Relaxed crystal structures

CeThRh2Sb2 (P-4m2), relaxed in r2SCAN:
{"group": "P-4m2", "cell": {"a": 4.704, "c": 6.646}, "sites": [["Ce", "1a", 0, 0, 0], ["Th", "1c", 0.5, 0.5, 0.5], ["Sb", "1b", 0.5, 0.5, 0], ["Sb", "1d", 0, 0, 0.5], ["Rh", "2g", 0, 0.5, 0.2429]]}

CeThRu4B4 (F222), relaxed in r2SCAN:
{"group": "F222", "cell": {"a": 6.52, "b": 9.01, "c": 10.064}, "sites": [["Ce", "4a", 0, 0, 0], ["Th", "4c", 0.25, 0.25, 0.25], ["Ru", "8g", 0, 0, 0.363], ["Ru", "8h", 0.25, 0.25, 0.8872], ["B", "8f", 0, 0.3172, 0], ["B", "8i", 0.25, 0.9314, 0.25]]}

CeThOs4B4 (F222), relaxed in r2SCAN:
{"group": "F222", "cell": {"a": 6.599, "b": 9.054, "c": 10.089}, "sites": [["Ce", "4a", 0, 0, 0], ["Th", "4c", 0.25, 0.25, 0.25], ["Os", "8g", 0, 0, 0.3628], ["Os", "8h", 0.25, 0.25, 0.8877], ["B", "8f", 0, 0.3154, 0], ["B", "8i", 0.25, 0.9331, 0.25]]}

CeTh2O6 (I4/mmm), relaxed in r2SCAN:
{"group": "I4/mmm", "cell": {"a": 3.925, "c": 16.644}, "sites": [["Ce", "2a", 0, 0, 0], ["Th", "4e", 0, 0, 0.3347], ["O", "8g", 0, 0.5, 0.0813], ["O", "4d", 0, 0.5, 0.25]]}

CeThPt2Sn2 (P-4m2), relaxed in r2SCAN:
{"group": "P-4m2", "cell": {"a": 4.771, "c": 6.746}, "sites": [["Ce", "1a", 0, 0, 0], ["Th", "1c", 0.5, 0.5, 0.5], ["Sn", "1b", 0.5, 0.5, 0], ["Sn", "1d", 0, 0, 0.5], ["Pt", "2g", 0, 0.5, 0.2461]]}
